Relaxed point defects in Au2ZnO4 (Fddd)

Each is one defect in a periodic cell, named by the atoms that it adds and removes. Nearby atoms may have rearranged, and its site needn't be the most stable one. Unless it was free, the lattice is the bulk crystal's, which may come from another functional.

O in place of one Au atom (Au15O33Zn8, charge +2, atomic moments summing to 0.9 μB), loosely relaxed in r2SCAN:
56
Lattice="6.0821 5.3728 5.8605 -6.0821 5.3728 5.8605 6.0821 -5.3728 5.8605" pbc="T T T"
O -0.384 0.605 2.885
O 1.93 2.036 2.858
Zn 2.369 -1.358 4.334
O 0.955 -0.514 5.813
O 0.388 0.77 5.754
O -1.975 4.623 5.828
O 4.226 4.831 5.769
O 5.708 -3.278 5.878
O 3.372 -1.987 5.857
Au 5.3 -1.326 5.908
O 4.937 0.641 5.906
O 2.864 2.269 5.934
O 0.463 3.842 5.89
Au -3.851 3.932 5.887
Au 2.352 4.122 5.929
Zn 6.824 -4.037 7.307
Zn 3.858 1.371 7.38
Zn 0.79 6.633 7.365
Au 2.296 -1.362 8.711
Au 8.374 -1.369 8.744
O 2.652 0.615 8.685
Au 0.773 1.323 8.734
O -1.11 2.046 8.706
O 1.153 3.293 8.743
Au -0.735 4.02 8.717
O 4.191 -2.071 8.837
O 6.483 -0.659 8.834
O 8.738 0.606 8.805
Au 5.333 4.012 8.774
O -2.628 4.744 8.77
O 3.445 4.724 8.845
O -0.361 5.985 8.794
Au -2.259 6.713 8.822
Au 3.814 6.701 8.841
O 1.923 7.417 8.779
Au 6.848 1.314 8.893
O 4.964 2.039 8.859
O 7.22 3.285 8.887
Zn 2.23 3.993 10.22
Zn 5.311 -1.332 10.252
O 1.839 0.522 11.72
O 8.007 0.718 11.736
Au 3.727 1.213 11.677
Au 9.894 1.413 11.668
O 3.366 3.195 11.669
O 1.128 4.695 11.689
O 5.092 5.935 11.732
Au 0.753 6.667 11.677
O 2.674 7.332 11.734
O 0.337 8.621 11.688
O 5.611 1.969 11.836
Au 5.217 3.892 11.793
Zn 3.72 6.844 13.258
O 6.478 4.719 14.582
O 4.177 3.315 14.683
Zn 5.388 4.034 16.071

O in place of one Au atom (Au15O33Zn8, charge -2, atomic moments summing to 0.9 μB), loosely relaxed in r2SCAN:
56
Lattice="6.0821 5.3728 5.8605 -6.0821 5.3728 5.8605 6.0821 -5.3728 5.8605" pbc="T T T"
O 1.936 2.069 2.79
O -0.377 0.645 2.85
Zn 2.414 -1.258 4.3
Zn -0.649 3.927 4.508
O 1.353 0.073 5.28
O 5.704 -3.265 5.847
O 3.405 -1.961 5.816
O 2.989 2.335 5.817
O -1.988 4.638 5.818
O 4.227 4.878 5.799
Au 5.318 -1.305 5.888
O 4.916 0.631 5.916
Au -3.892 4.012 5.924
Au 2.309 4.127 5.918
O 0.436 3.629 6.013
Zn 6.824 -4.012 7.269
Zn 3.757 1.487 7.3
Zn 0.765 6.711 7.346
O 2.671 0.653 8.726
Au 0.774 1.346 8.743
O -1.118 2.058 8.661
Au -0.724 4.029 8.67
O -2.613 4.762 8.672
Au 2.322 -1.328 8.792
Au 8.365 -1.33 8.754
O 6.466 -0.634 8.828
O 8.733 0.645 8.839
O 4.943 2.074 8.795
O 1.156 3.311 8.827
Au 5.332 4.048 8.783
O 3.432 4.754 8.779
O -0.356 6.006 8.796
Au -2.255 6.736 8.794
O 1.921 7.448 8.797
O 4.22 -2.055 8.909
Au 6.834 1.342 8.897
O 7.22 3.318 8.912
Au 3.819 6.726 8.851
Zn 2.293 4.094 10.243
Zn -0.788 9.415 10.278
Au 3.74 1.234 11.646
O 3.285 3.162 11.62
O 1.819 0.6 11.681
Au 9.875 1.431 11.661
O 1.13 4.764 11.679
O 4.378 5.707 11.663
Au 0.716 6.721 11.713
O 0.288 8.672 11.74
O 7.993 0.757 11.761
O 5.62 1.96 11.825
O 2.584 7.455 11.833
Au 5.122 3.946 11.851
O 6.99 4.521 12.095
Zn 3.788 6.622 13.179
O 4.19 3.339 14.677
O 6.497 4.74 14.718

Zn in place of one O atom (Au16O31Zn9, charge +2), loosely relaxed in r2SCAN:
56
Lattice="6.0821 5.3728 5.8605 -6.0821 5.3728 5.8605 6.0821 -5.3728 5.8605" pbc="T T T"
Zn 0.748 1.338 1.494
O -0.45 0.639 2.91
O 1.915 2.027 2.897
Zn 2.24 -1.381 4.418
O 3.426 -2.104 5.807
O 1.101 -0.653 5.84
Au 0.75 1.331 5.814
O 0.396 3.302 5.773
O -1.901 4.738 5.81
O 5.719 -3.311 5.92
Au 5.311 -1.357 5.938
O 4.944 0.624 5.942
O 2.648 2.029 5.928
Au -3.792 4.028 5.914
Au 2.295 3.995 5.856
O 4.198 4.709 5.859
Zn 3.762 1.345 7.374
O 1.726 7.345 8.616
Au 8.391 -1.382 8.726
O 8.747 0.596 8.714
O -1.14 2.121 8.736
Au 5.32 4.005 8.747
O 4.058 -2.1 8.835
Au 2.178 -1.34 8.755
O 6.481 -0.673 8.79
O 2.613 0.602 8.809
Au 6.848 1.304 8.833
Au 0.729 1.402 8.842
O 4.954 2.034 8.76
O 7.216 3.283 8.827
Au -0.8 4.149 8.786
O -2.692 4.728 8.84
O 3.412 4.691 8.818
Au 3.737 6.661 8.818
O 1.102 3.387 8.85
Au -2.25 6.642 8.88
Zn 0.216 6.39 9.397
Zn 5.293 -1.384 10.208
Zn 2.302 3.951 10.28
O 8.064 0.595 11.486
Au 9.942 1.307 11.613
O 5.659 2.085 11.603
Au 3.781 1.331 11.682
O 3.393 3.304 11.735
Au 5.278 4.053 11.745
O 1.122 4.745 11.693
O 4.929 6.02 11.744
O 2.641 7.422 11.746
O 0.39 8.692 11.706
O 1.91 0.615 11.803
Au 0.758 6.721 11.806
Zn 7.06 1.595 12.721
Zn 3.812 6.713 13.183
O 4.218 3.253 14.71
O 6.401 4.806 14.685
Zn 5.303 4.08 16.131

Zn in place of one O atom (Au16O31Zn9, charge -2, atomic moments summing to 1.8 μB), loosely relaxed in r2SCAN:
56
Lattice="6.0821 5.3728 5.8605 -6.0821 5.3728 5.8605 6.0821 -5.3728 5.8605" pbc="T T T"
O -0.352 0.568 2.883
O 1.654 2.23 2.908
Zn 2.373 -1.264 4.304
O 1.157 -0.638 5.749
O 3.363 -2.156 5.769
Au 0.756 1.321 5.769
O 0.362 3.282 5.767
O -1.862 4.771 5.83
O 5.667 -3.432 5.857
Au 5.279 -1.459 5.916
O 2.652 2.011 5.925
Au 2.263 3.963 5.855
Au -3.771 4.09 5.911
O 4.155 4.667 5.859
O 4.903 0.486 6.013
Zn 6.823 -3.961 7.34
Zn 3.763 1.274 7.373
Au 2.196 -1.403 8.747
Au 8.241 -1.25 8.713
O 8.682 0.712 8.686
Au 5.331 4.006 8.727
O 1.696 7.279 8.672
O 6.334 -0.546 8.801
O 2.652 0.574 8.797
Au 0.743 1.295 8.816
Au 6.808 1.4 8.825
O -1.133 1.879 8.8
O 4.898 2.063 8.766
O 1.218 3.216 8.794
O 7.259 3.368 8.791
Au -0.578 4.152 8.76
O 3.421 4.586 8.829
O 4.074 -2.165 8.877
O -2.467 4.93 8.927
Au 3.762 6.585 8.865
Au -2.188 6.933 8.95
Zn 0.122 6.395 9.474
Zn 5.269 -1.384 10.207
Zn 2.277 3.883 10.28
O 7.987 0.551 11.52
Au 9.873 1.265 11.609
O 5.709 2.057 11.644
Au 3.814 1.355 11.71
O 3.448 3.328 11.734
Au 5.34 4.033 11.725
O 1.088 4.585 11.695
O 4.942 5.987 11.696
O 0.43 8.79 11.672
O 1.93 0.694 11.791
Au 0.791 6.697 11.832
O 2.743 7.53 11.785
Zn 6.971 1.407 12.869
Zn 3.865 6.772 13.183
O 6.392 4.715 14.622
O 4.062 3.546 14.679
Zn 5.309 4.102 16.114

Zn in place of one O atom (Au16O31Zn9, charge -4), relaxed in r2SCAN:
56
Lattice="6.0821 5.3728 5.8605 -6.0821 5.3728 5.8605 6.0821 -5.3728 5.8605" pbc="T T T"
Zn 0.629 1.323 1.494
O 1.64 2.293 2.749
O 0.468 0.196 3.059
Zn 2.289 -1.107 4.165
O 3.269 -2.049 5.682
O 4.957 0.481 5.746
Au 0.71 1.293 5.729
O 0.253 3.247 5.675
Au 5.224 -1.499 5.759
O 1.153 -0.655 5.812
O 2.613 2.035 5.761
O -1.999 4.748 5.779
O 5.476 -3.488 5.933
Au -3.902 4.047 5.872
Au 2.132 3.988 5.871
O 3.997 4.743 5.945
Zn 3.83 1.205 7.13
Zn 0.459 6.522 7.431
O 2.66 0.533 8.54
O 4.933 1.991 8.532
O 1.373 3.376 8.548
O 7.451 3.173 8.641
Au -0.43 4.377 8.591
Au 1.989 -1.369 8.733
Au 8.256 -1.247 8.715
Au 6.83 1.299 8.72
Au 0.83 1.452 8.748
Au 5.586 3.92 8.679
O 3.86 -2.074 8.818
O 6.307 -0.629 8.757
O -2.39 4.933 8.832
O 8.746 0.72 8.869
O 3.766 4.673 8.898
Au 3.837 6.673 8.919
Au -2.076 6.912 8.9
O 1.053 7.589 8.902
O -1.015 2.069 8.968
Zn 5.135 -1.41 10.135
Zn 2.455 3.871 10.072
Zn -0.009 7.051 10.5
O 0.282 8.742 11.53
O 1.092 4.1 11.566
O 1.786 0.66 11.658
Au 3.706 1.331 11.675
O 5.624 1.981 11.721
O 3.446 3.317 11.695
Au 1.91 5.918 11.715
O 7.76 0.567 11.842
Au 9.644 1.333 11.753
Au 5.337 3.978 11.778
O 4.929 5.934 11.858
O 2.949 7.619 11.927
Zn 3.969 6.876 13.419
O 4.077 3.556 14.723
O 6.288 4.94 14.664
Zn 5.183 4.363 16.157

Zn in place of one O atom (Au16O31Zn9, charge +1, atomic moments summing to 0.9 μB), relaxed in r2SCAN:
56
Lattice="6.0821 5.3728 5.8605 -6.0821 5.3728 5.8605 6.0821 -5.3728 5.8605" pbc="T T T"
O -0.458 0.643 2.894
O 1.806 2.109 2.908
Zn 2.311 -1.306 4.355
Zn -0.797 3.998 4.36
O 3.42 -2.098 5.79
O 1.117 -0.646 5.789
Au 0.753 1.334 5.803
O 0.39 3.306 5.783
O -1.911 4.731 5.818
O 5.712 -3.319 5.9
Au 5.311 -1.365 5.931
O 2.649 2.032 5.94
Au -3.801 4.025 5.924
Au 2.291 3.996 5.864
O 4.193 4.714 5.864
O 4.956 0.616 5.96
Zn 6.825 -3.983 7.354
Zn 3.762 1.328 7.378
O 1.727 7.312 8.642
Au 8.305 -1.323 8.728
O 8.698 0.65 8.708
Au 5.309 4.025 8.737
O 4.084 -2.127 8.837
Au 2.201 -1.393 8.756
O 6.4 -0.604 8.795
O 2.647 0.54 8.8
Au 0.745 1.31 8.844
Au 6.817 1.356 8.835
O -1.122 1.978 8.774
O 4.921 2.066 8.767
O 7.215 3.331 8.815
Au -0.675 4.117 8.779
O 3.394 4.689 8.821
Au 3.733 6.649 8.824
O 1.178 3.253 8.852
O -2.577 4.794 8.859
Au -2.211 6.758 8.893
Zn 0.176 6.357 9.389
Zn 2.304 3.912 10.282
O 8.05 0.595 11.498
Au 9.931 1.313 11.601
O 5.668 2.075 11.609
Au 3.784 1.326 11.699
O 3.41 3.302 11.741
Au 5.294 4.047 11.73
O 1.131 4.731 11.696
O 4.932 6.011 11.718
O 0.381 8.68 11.694
O 1.908 0.616 11.816
Au 0.769 6.712 11.807
O 2.651 7.421 11.758
Zn 7.05 1.582 12.753
Zn 3.835 6.708 13.195
O 4.124 3.384 14.692
O 6.42 4.714 14.67
Zn 5.278 4.069 16.122

Zn in place of one O atom (Au16O31Zn9, charge -1, atomic moments summing to 0.9 μB), loosely relaxed in r2SCAN:
56
Lattice="6.0821 5.3728 5.8605 -6.0821 5.3728 5.8605 6.0821 -5.3728 5.8605" pbc="T T T"
O -0.469 0.648 2.876
O 1.672 2.232 2.905
Zn 2.383 -1.255 4.292
O 1.158 -0.639 5.737
O 5.666 -3.427 5.845
O 3.361 -2.153 5.76
Au 0.757 1.32 5.772
O 0.367 3.282 5.774
O -1.862 4.774 5.831
Au 5.279 -1.452 5.908
O 2.654 2.007 5.937
Au 2.27 3.963 5.86
Au -3.77 4.097 5.919
O 4.163 4.671 5.874
O 4.919 0.498 5.998
Zn 6.809 -3.918 7.338
Zn 3.774 1.26 7.362
Au 2.215 -1.46 8.744
Au 8.236 -1.231 8.718
O 8.654 0.746 8.692
Au 5.291 4.045 8.729
O 1.714 7.258 8.682
O 4.11 -2.157 8.835
O 6.328 -0.517 8.805
O 2.683 0.464 8.778
Au 0.772 1.234 8.816
Au 6.782 1.426 8.827
O -1.096 1.832 8.802
O 4.873 2.098 8.764
O 1.259 3.153 8.802
O 7.218 3.395 8.792
Au -0.538 4.108 8.752
Au 3.718 6.634 8.842
O 3.371 4.681 8.852
O -2.423 4.916 8.919
Au -2.176 6.93 8.933
Zn 0.116 6.356 9.505
Zn 5.281 -1.368 10.222
Zn 2.26 3.877 10.303
O 7.993 0.553 11.528
Au 9.875 1.266 11.597
O 5.703 2.057 11.642
Au 3.809 1.357 11.717
O 3.447 3.33 11.737
Au 5.34 4.035 11.72
O 1.087 4.6 11.707
O 4.94 5.989 11.687
O 0.434 8.791 11.681
O 1.923 0.699 11.805
Au 0.803 6.706 11.834
O 2.753 7.538 11.78
Zn 6.955 1.393 12.862
Zn 3.872 6.769 13.183
O 6.437 4.635 14.622
O 4.055 3.551 14.68
Zn 5.297 4.078 16.125

Zn in place of one O atom (Au16O31Zn9, charge -3, atomic moments summing to 0.9 μB), loosely relaxed in r2SCAN:
56
Lattice="6.0821 5.3728 5.8605 -6.0821 5.3728 5.8605 6.0821 -5.3728 5.8605" pbc="T T T"
O -0.322 0.538 2.892
O 1.645 2.224 2.899
Zn 2.375 -1.255 4.312
O 1.19 -0.594 5.741
O 3.345 -2.174 5.767
Au 0.768 1.353 5.76
O 0.366 3.317 5.766
O -1.856 4.747 5.833
O 5.655 -3.466 5.857
Au 5.276 -1.484 5.916
O 2.678 2.032 5.925
Au 2.263 3.975 5.851
Au -3.772 4.112 5.909
O 4.149 4.656 5.865
O 4.903 0.463 6.025
Zn 6.813 -3.989 7.34
Zn 3.771 1.263 7.369
Au 2.186 -1.399 8.744
Au 8.247 -1.261 8.698
O 8.7 0.697 8.672
Au 5.345 3.985 8.738
O 1.679 7.288 8.669
O 6.338 -0.564 8.792
O 2.647 0.584 8.788
Au 0.74 1.31 8.81
Au 6.821 1.384 8.827
O -1.134 1.893 8.807
O 4.908 2.04 8.769
O 1.212 3.232 8.784
O 7.276 3.351 8.801
Au -0.584 4.168 8.752
O 3.435 4.553 8.826
O 4.056 -2.173 8.884
O -2.479 4.93 8.918
Au 3.765 6.566 8.88
Au -2.187 6.93 8.955
Zn 0.127 6.4 9.499
Zn 5.261 -1.391 10.198
Zn 2.281 3.872 10.281
O 7.971 0.557 11.513
Au 9.862 1.252 11.61
Au 3.808 1.338 11.705
O 5.696 2.04 11.662
O 3.44 3.308 11.728
Au 5.349 4.047 11.734
O 1.08 4.577 11.669
O 4.959 6.036 11.694
O 0.429 8.851 11.682
O 1.908 0.708 11.769
Au 0.777 6.723 11.845
O 2.739 7.555 11.803
Zn 6.948 1.382 12.882
Zn 3.879 6.797 13.175
O 6.381 4.733 14.613
O 4.07 3.543 14.688
Zn 5.316 4.118 16.118

Au in place of one O atom (Au17O31Zn8, charge +1), loosely relaxed in r2SCAN:
56
Lattice="6.0821 5.3728 5.8605 -6.0821 5.3728 5.8605 6.0821 -5.3728 5.8605" pbc="T T T"
Zn 0.737 1.334 1.478
O -0.409 0.626 2.922
O 1.81 2.082 2.905
Zn 2.247 -1.357 4.421
Zn -0.766 4.015 4.391
O 3.428 -2.115 5.801
O 1.104 -0.646 5.845
Au 0.752 1.336 5.834
O 0.403 3.31 5.81
O -1.905 4.739 5.828
O 4.211 4.699 5.813
O 5.727 -3.323 5.893
O 2.65 2.027 5.942
Au -3.796 4.015 5.918
Au 2.309 3.994 5.854
Au 5.315 -1.366 5.962
O 4.945 0.606 6.015
Zn 3.758 1.349 7.396
O 1.912 7.449 8.528
Au 2.27 -1.313 8.743
Au 8.322 -1.335 8.728
O 8.707 0.631 8.712
O 4.161 -2.061 8.815
O 6.43 -0.615 8.811
Au 6.818 1.348 8.843
O -1.171 1.999 8.767
O 4.923 2.065 8.782
O 7.194 3.321 8.837
Au -0.817 4.017 8.834
Au 5.299 4.027 8.751
O 3.394 4.741 8.821
Au 3.804 6.704 8.797
O 2.632 0.642 8.853
Au 0.722 1.332 8.871
O 1.087 3.297 8.892
O -2.679 4.742 8.877
Au -2.368 6.704 8.906
Au 0.151 6.345 9.111
Zn -0.763 9.356 10.243
Zn 2.263 4.01 10.277
O 8.074 0.587 11.466
Au 9.95 1.3 11.585
O 5.656 2.09 11.553
Au 3.778 1.335 11.674
O 3.398 3.31 11.694
Au 5.279 4.052 11.732
O 4.933 6.02 11.745
O 2.646 7.412 11.736
O 0.389 8.674 11.711
O 1.91 0.604 11.813
O 1.132 4.723 11.769
Au 0.759 6.702 11.815
Zn 7.026 1.532 12.7
Zn 3.794 6.702 13.175
O 4.127 3.301 14.699
O 6.452 4.728 14.683

Au in place of one O atom (Au17O31Zn8, charge -1), loosely relaxed in r2SCAN:
56
Lattice="6.0821 5.3728 5.8605 -6.0821 5.3728 5.8605 6.0821 -5.3728 5.8605" pbc="T T T"
O -0.407 0.673 2.922
O 1.716 2.188 2.938
Zn 2.298 -1.289 4.384
Zn -0.761 4.044 4.417
O 3.407 -2.103 5.8
O 1.114 -0.616 5.812
Au 0.752 1.362 5.837
O 4.204 4.712 5.804
O 5.715 -3.309 5.891
O 0.391 3.336 5.851
Au 2.3 4.018 5.872
Au -3.807 4.052 5.939
O -1.909 4.771 5.852
Au 5.303 -1.348 5.997
O 2.647 2.056 5.99
O 4.942 0.627 6.053
Zn 6.82 -3.931 7.367
Zn 3.77 1.377 7.435
O 1.923 7.477 8.544
Au 8.283 -1.281 8.74
O 8.694 0.689 8.72
Au 5.308 4.07 8.746
O 4.221 -2.017 8.805
Au 2.312 -1.304 8.755
O 6.396 -0.551 8.848
O -1.167 1.854 8.813
O 4.927 2.093 8.805
O 7.233 3.352 8.839
O 3.385 4.812 8.842
Au 3.817 6.763 8.801
O 2.664 0.663 8.874
Au 0.741 1.296 8.886
Au 6.819 1.397 8.861
O 1.153 3.225 8.892
Au -0.741 3.962 8.864
O -2.588 4.788 8.918
Au -2.231 6.777 8.934
Au 0.325 6.193 9.125
Zn -0.789 9.357 10.209
Zn 2.224 4.106 10.269
O 8.059 0.609 11.462
Au 9.94 1.318 11.576
O 5.667 2.115 11.584
Au 3.777 1.371 11.699
O 3.401 3.351 11.658
Au 5.286 4.078 11.713
O 4.929 6.046 11.714
O 0.377 8.704 11.699
O 1.904 0.647 11.843
O 1.132 4.745 11.823
Au 0.752 6.732 11.839
O 2.646 7.444 11.763
Zn 7.033 1.545 12.737
Zn 3.81 6.712 13.186
O 4.081 3.412 14.648
O 6.48 4.696 14.689

Au in place of one O atom (Au17O31Zn8, charge -3), loosely relaxed in r2SCAN:
56
Lattice="6.0821 5.3728 5.8605 -6.0821 5.3728 5.8605 6.0821 -5.3728 5.8605" pbc="T T T"
O -0.346 0.625 2.919
O 1.594 2.268 2.909
Zn 2.304 -1.262 4.405
Zn -0.753 4.016 4.408
O 5.704 -3.41 5.842
O 3.373 -2.17 5.777
O 1.156 -0.588 5.824
Au 0.778 1.381 5.829
O 0.418 3.362 5.833
O 4.218 4.663 5.781
Au 2.321 4.007 5.853
Au -3.767 4.081 5.947
O -1.858 4.728 5.865
Au 5.306 -1.427 5.965
O 2.695 2.056 5.961
O 4.964 0.547 6.096
Zn 6.814 -3.973 7.322
Zn 3.797 1.336 7.405
O 1.967 7.411 8.57
Au 2.331 -1.334 8.727
Au 8.224 -1.214 8.704
O 8.667 0.741 8.695
O 4.242 -2.086 8.816
O 6.338 -0.498 8.838
O 2.676 0.647 8.827
O 4.886 2.122 8.812
O 7.217 3.403 8.846
Au -0.749 4.095 8.833
Au 5.304 4.065 8.761
O 3.39 4.735 8.84
Au 3.849 6.693 8.823
Au 0.745 1.304 8.878
Au 6.793 1.443 8.869
O -1.159 1.766 8.895
O 1.126 3.252 8.868
O -2.644 4.898 8.941
Au -2.387 6.894 8.944
Au 0.099 6.572 9.225
Zn -0.726 9.289 10.2
Zn 2.223 4.001 10.277
O 8.042 0.589 11.478
Au 9.931 1.265 11.553
O 5.69 2.06 11.6
O 3.417 3.301 11.647
Au 3.806 1.329 11.682
Au 5.318 4.056 11.739
O 4.961 6.052 11.741
O 1.911 0.669 11.805
O 1.132 4.692 11.76
O 2.731 7.503 11.808
O 0.43 8.786 11.753
Au 0.795 6.741 11.866
Zn 6.978 1.405 12.806
Zn 3.882 6.779 13.212
O 4.024 3.505 14.632
O 6.495 4.694 14.671

Au in place of one O atom (Au17O31Zn8, charge -2, atomic moments summing to 0.9 μB), loosely relaxed in r2SCAN:
56
Lattice="6.0821 5.3728 5.8605 -6.0821 5.3728 5.8605 6.0821 -5.3728 5.8605" pbc="T T T"
O -0.409 0.666 2.917
O 1.666 2.219 2.971
Zn 2.302 -1.302 4.378
Zn -0.752 4.051 4.423
O 3.367 -2.131 5.812
O 1.129 -0.613 5.796
Au 0.754 1.358 5.826
O 4.197 4.7 5.806
O 5.698 -3.376 5.873
O 0.381 3.329 5.851
Au 2.291 4.014 5.88
Au -3.783 4.118 5.934
O -1.868 4.815 5.857
Au 5.28 -1.408 5.988
O 2.651 2.052 5.998
O 4.901 0.544 6.065
Zn 6.822 -3.903 7.371
Zn 3.778 1.329 7.42
O 1.929 7.475 8.55
Au 8.283 -1.269 8.747
O 8.698 0.704 8.704
Au 5.299 4.066 8.739
O 4.227 -2.024 8.821
Au 2.316 -1.309 8.755
O 6.395 -0.54 8.848
Au 6.82 1.404 8.842
O -1.159 1.839 8.806
O 4.923 2.088 8.789
O 7.23 3.361 8.824
Au 3.818 6.759 8.811
O 2.669 0.66 8.876
Au 0.747 1.288 8.873
O 1.161 3.215 8.873
Au -0.732 3.956 8.857
O -2.584 4.78 8.915
O 3.375 4.81 8.852
Au -2.232 6.773 8.945
Au 0.343 6.185 9.166
Zn -0.764 9.368 10.22
Zn 2.2 4.102 10.276
O 8.037 0.608 11.472
Au 9.918 1.297 11.583
O 5.679 2.116 11.58
Au 3.789 1.4 11.696
O 3.411 3.375 11.656
Au 5.301 4.083 11.71
O 4.928 6.047 11.715
O 0.42 8.777 11.682
O 1.916 0.722 11.832
O 1.09 4.659 11.817
Au 0.758 6.729 11.837
O 2.698 7.535 11.771
Zn 6.992 1.493 12.766
Zn 3.808 6.767 13.169
O 4.077 3.411 14.681
O 6.482 4.691 14.662

Au in place of one Zn atom (Au41O80Zn19, charge +1), relaxed in r2SCAN:
140
Lattice="-3.041 10.7457 -5.8605 3.041 10.7457 5.8605 12.1641 -5.3728 -5.8605" pbc="T T T"
O 10.219 3.458 -8.758
Au 8.334 4.207 -8.816
O 4.864 7.504 -8.847
O 7.139 8.813 -8.79
O 9.53 9.972 -8.768
Au 9.84 1.473 -8.748
O 6.426 4.874 -8.725
O 8.664 6.255 -8.701
Au 6.751 6.853 -8.741
Zn 5.318 4.061 -7.301
Zn 2.235 9.416 -7.316
Zn 8.343 9.4 -7.306
O 11.651 -3.675 -5.968
O 9.406 -2.292 -5.948
Au 6.968 1.526 -5.909
O 6.595 3.503 -5.901
O 4.052 4.57 -5.872
O 10.397 4.921 -5.89
Au 3.671 6.544 -5.904
Au 10.008 6.899 -5.879
O 3.294 8.521 -5.919
O 9.625 8.879 -5.872
O 7.103 9.902 -5.868
O 1.228 10.361 -5.905
Au 6.723 11.88 -5.906
O 6.319 13.848 -5.905
O 10.111 15.246 -5.889
Au 11.314 -1.624 -5.842
O 10.924 0.34 -5.803
O 8.88 2.22 -5.839
Au 8.497 4.2 -5.814
O 1.764 5.842 -5.814
O 8.113 6.175 -5.833
O 5.582 7.232 -5.838
O 11.902 7.624 -5.8
O -0.278 7.722 -5.786
Au 5.201 9.208 -5.826
Au 11.524 9.603 -5.809
Au -0.678 9.683 -5.833
O 4.828 11.181 -5.838
O 11.152 11.586 -5.84
O 8.618 12.594 -5.847
Au 8.211 14.558 -5.816
Zn 9.882 1.302 -4.413
Zn 6.864 6.714 -4.405
Zn 0.762 6.758 -4.392
Au -2.283 12.091 -4.402
Zn 3.859 12.093 -4.394
Zn 9.893 12.125 -4.41
Au 8.278 -1.265 -2.991
O 8.682 0.692 -2.972
O 11.085 1.953 -2.997
Au 11.455 3.937 -2.991
Au 5.317 4.036 -2.971
O 11.831 5.917 -2.958
O 5.749 5.99 -2.96
O -0.436 6.116 -2.96
O 1.967 7.385 -2.969
O 8.044 7.408 -2.968
Au 2.376 9.34 -2.979
Au 8.425 9.385 -2.968
O 2.746 11.318 -2.962
O 8.814 11.364 -2.952
O 5.012 12.8 -2.975
O 10.992 12.994 -2.998
Au -0.75 14.599 -2.952
Au 5.331 14.783 -2.974
O 6.379 -0.589 -2.908
Au 12.964 1.208 -2.899
Au 6.788 1.377 -2.882
O 4.891 2.075 -2.931
O 13.35 3.184 -2.912
O 7.203 3.335 -2.894
O 1.097 3.382 -2.915
O 3.428 4.739 -2.907
O 9.567 4.675 -2.904
Au 3.859 6.692 -2.893
Au 9.934 6.659 -2.878
O 10.312 8.636 -2.89
O 4.275 8.656 -2.921
O 0.473 9.993 -2.892
O 6.537 10.126 -2.879
O 12.514 10.236 -2.892
Au 0.851 11.956 -2.856
Au 6.911 12.097 -2.883
O 1.158 13.94 -2.853
O 7.245 14.086 -2.905
O 3.416 15.472 -2.906
O 5.646 16.77 -2.95
Au 3.741 17.46 -2.87
O -1.068 12.548 -2.83
Zn 2.289 4.046 -1.471
Zn 8.372 4.026 -1.476
Zn 14.42 4.011 -1.482
Zn 5.361 9.413 -1.458
Zn 11.419 9.417 -1.469
Zn 2.276 14.765 -1.46
Zn -0.737 9.384 -1.446
O 2.029 0.991 -0.101
O 7.372 4.954 -0.054
Au 12.767 6.465 -0.064
Au 3.69 11.904 -0.052
O 1.257 15.706 -0.053
Au 3.95 1.603 -0.039
O 3.57 3.569 -0.01
O 1.038 4.497 -0.016
O 5.076 6.21 0.02
Au 0.652 6.482 -0.04
Au 6.97 6.925 -0.045
O 2.54 7.21 0.039
O 8.863 7.63 0.029
O 0.271 8.461 -0.032
O 6.583 8.899 0.002
Au 2.171 9.196 0.046
Au 8.482 9.602 0.049
O 4.066 9.923 -0.045
O 10.388 10.298 -0.039
O 1.791 11.175 0.039
O 8.105 11.579 0.036
O 5.584 12.631 0.017
O 3.301 13.879 -0.035
Au 5.194 14.606 0.047
Au 0.877 17.689 -0.047
O 0.478 19.67 -0.034
O 5.845 2.264 0.081
Au 5.476 4.246 0.051
O 10.873 5.794 0.065
Zn 3.795 6.665 1.46
Zn 9.829 6.714 1.466
Zn 0.771 12.08 1.468
Zn 6.828 12.099 1.458
O 2.686 5.806 2.866
O 4.871 7.436 2.922
Au 5.245 9.419 2.883
O 3.354 10.175 2.942
O 5.642 11.389 2.874
Au 3.759 12.147 2.946
O 1.872 12.897 2.876
Au 2.245 14.875 2.872
O 7.131 8.693 3.008
